Crystal record: TlGa3O4Cl4 (Fmm2)

This crystal was built from TlOCl (Pmmn; itself a constructed crystal) by replacing 75% of the Tl by Ga in an ordered pattern.

Structure relaxed by r2SCAN+D3(BJ) in our DFT code. Also run on that structure: G0W0@r2SCAN (VASP) and the hybrid DD-RSH-CAM+SOC (our DFT code). Relaxed separately: rVV10 (our DFT code).

Computing times, on virtual CPUs of a shared AMD EPYC server
Method | k-points | One run
r2SCAN+D3(BJ) (our DFT code) | 4×4×4 | 41 s on 1 CPU
rVV10 (our DFT code) | 4×4×4 | 42 s on 1 CPU
SCAN+rVV10 (VASP) | 4×4×4 | not given
r2SCAN+D4 (our DFT code) | 4×4×4 | 23 s on 1 CPU
DD-RSH-CAM+SOC (our DFT code) | 3×3×3 | 4.7 min on 4 CPUs
HSE06+D3(BJ) (our DFT code) | 3×3×3 | 69 s on 1 CPU
G0W0@r2SCAN (VASP) | 3×3×3 | not given
evGW@r2SCAN (VASP) | 2×2×2 | not given
One run is the wall time to compute the 12-atom cell from scratch, at fixed geometry with those k-points, plus any analysis of its bands, orbitals and charges, which differs between methods. One run of DD-RSH-CAM+SOC (our DFT code) leaves out the run for its permittivity. Semilocal runs correct the energies, forces and stresses of HSE06+D3(BJ) (our DFT code) for a coarse k-mesh, and a single run's time leaves them out.

The G0W0@r2SCAN gap is rough, as its basis and k-mesh aren't fully converged. DD-RSH-CAM is a range-separated dielectric-dependent hybrid on PBE, with full exact exchange at short range and a share 1/ε∞ at long range. Its range is here the published mean, and isn't fitted. By the cell's electronic permittivity in r2SCAN, 1/ε∞ is 26.7%.

The crystal is orthorhombic, Fmm2 (No. 42), with a = 6.787 Å, b = 7.572 Å, c = 16.073 Å. Its sites are O 8d (0.237, 0, 0.4711), 8c (0, 0.257, 0.0187); Cl 8d (0.284, 0, 0.1704), 8c (0, 0.255, 0.3382); Ga 8b (1/4, 1/4, 0.4411), 4a (0, 0, 0.5450); Tl 4a (0, 0, 0.0761). Tl has 2 Cl at 2.45 and 4 O at 2.15 to 2.46 Å; Ga has 2 Cl at 2.37 to 2.49 and 4 O at 1.89 to 2.11 Å.

Property | r2SCAN+D3(BJ) | G0W0@r2SCAN | rVV10 | DD-RSH-CAM+SOC
Band gap (eV) | 2.84 | 4.12 | 1.84 | 5.09
Formation energy (eV/atom) | −1.514 | n/a | −1.397 | n/a
Volume per atom (Å³) | 17.21 | n/a | 17.79 | n/a
Harmonic-mean electron mass (m_e) | 0.378 | n/a | 0.287 | n/a
Harmonic-mean hole mass (m_e) | 1.87 | n/a | 1.95 | n/a

In r2SCAN+D3(BJ) the gap is indirect; the valence edge is mainly O p and Cl p. evGW@r2SCAN tends to overestimate gaps. The self-consistent evGW@r2SCAN in the program VASP gives a band gap of 4.72 eV.

At 0 K, r2SCAN+D3(BJ) finds it unstable, with imaginary vibration at the zone centre (down to 43i cm⁻¹).